Relaxed structures: Al0.375Ga0.625As/Al0.0625Ga0.9375As on GaAs(001)

Each layer is strained to the substrate's lattice, and an alloy is one quasirandom cell.

A superlattice of the two layers (Al11As48Ga37), relaxed in r2SCAN:
96
Lattice="7.9917 0 0 0 7.9917 0 0 0 33.9379" pbc="T T T"
Ga 0 3.999 0.709
Ga 3.996 4 0.712
Al 0 7.988 0.712
Ga 3.996 7.989 0.712
As 1.997 0.003 2.127
As 5.995 0.003 2.127
As 1.998 3.993 2.127
As 5.994 3.993 2.127
Al 2 1.998 3.545
Al 5.992 1.998 3.545
Ga 1.999 5.992 3.538
Ga 5.992 5.992 3.538
As 0 1.997 4.956
As 3.996 1.997 4.957
As 0 5.995 4.958
As 3.996 5.997 4.958
Al 0 0.001 6.372
Al 3.996 0.003 6.376
Al 0 3.995 6.366
Ga 3.996 3.997 6.372
As 1.996 3.997 7.782
As 5.996 3.997 7.782
As 1.997 7.99 7.783
As 5.994 7.99 7.783
Ga 1.999 1.999 9.2
Ga 5.993 1.999 9.199
Ga 1.999 5.992 9.199
Ga 5.993 5.992 9.199
As 0 1.996 10.615
As 3.996 1.998 10.615
As 0 5.994 10.612
As 3.996 5.994 10.613
Ga 0 3.998 12.024
Ga 3.996 3.999 12.025
Al 0 7.988 12.027
Ga 3.996 7.989 12.028
As 1.996 0.003 13.442
As 5.996 0.003 13.442
As 1.999 3.992 13.441
As 5.993 3.992 13.441
Al 1.999 1.998 14.861
Al 5.992 1.998 14.861
Ga 1.999 5.992 14.852
Ga 5.992 5.992 14.852
As 0 1.996 16.269
As 3.996 1.999 16.271
As 0 5.997 16.27
As 3.996 5.993 16.27
Al 0 0.001 17.685
Ga 3.996 0 17.688
Ga 0 3.997 17.682
Ga 3.996 3.997 17.686
As 1.998 3.997 19.098
As 5.994 3.997 19.098
As 1.996 7.991 19.098
As 5.996 7.991 19.098
Ga 1.999 1.998 20.511
Ga 5.992 1.998 20.511
Ga 1.999 5.994 20.513
Ga 5.992 5.994 20.513
As 0 1.998 21.924
As 3.996 1.999 21.925
As 0 5.994 21.925
As 3.996 5.993 21.926
Ga 0 0 23.337
Ga 3.996 0 23.338
Ga 0 3.996 23.337
Ga 3.996 3.996 23.338
As 1.998 0 24.751
As 5.994 0 24.751
As 1.999 3.996 24.75
As 5.993 3.996 24.75
Ga 1.998 1.999 26.164
Ga 5.994 1.999 26.164
Ga 1.998 5.992 26.164
Ga 5.994 5.992 26.164
As 0 1.996 27.58
As 3.996 1.997 27.578
As 0 5.996 27.58
As 3.996 5.994 27.578
Al 0 0 28.993
Ga 3.996 0 28.995
Ga 0 3.996 28.99
Ga 3.996 3.996 28.991
As 1.996 0 30.407
As 5.995 0 30.407
As 1.999 3.995 30.405
As 5.993 3.995 30.405
Ga 1.999 1.999 31.822
Ga 5.993 1.999 31.822
Ga 1.999 5.992 31.82
Ga 5.992 5.992 31.82
As 0 1.996 33.238
As 3.996 2 33.238
As 0 5.995 33.234
As 3.996 5.993 33.234
